Relaxed crystal structures

Nb6B2C (P-31m), relaxed in r2SCAN:
{"group": "P-31m", "cell": {"a": 5.504, "c": 5.031}, "sites": [["Nb", "6k", 0.3332, 0, 0.2441], ["C", "1a", 0, 0, 0], ["B", "2d", "1/3", "2/3", 0.5]]}

Nb6CO2 (P-31m), relaxed in r2SCAN:
{"group": "P-31m", "cell": {"a": 5.336, "c": 5.029}, "sites": [["Nb", "6k", 0.324, 0, 0.2483], ["C", "1a", 0, 0, 0], ["O", "2d", "1/3", "2/3", 0.5]]}

Mo6BC2 (P-31m), relaxed in r2SCAN:
{"group": "P-31m", "cell": {"a": 5.262, "c": 4.753}, "sites": [["Mo", "6k", 0.3402, 0, 0.2493], ["B", "1a", 0, 0, 0], ["C", "2d", "1/3", "2/3", 0.5]]}

Ti6C2O (P-31m), relaxed in r2SCAN:
{"group": "P-31m", "cell": {"a": 5.224, "c": 4.826}, "sites": [["Ti", "6k", 0.3325, 0, 0.256], ["O", "1a", 0, 0, 0], ["C", "2d", "1/3", "2/3", 0.5]]}
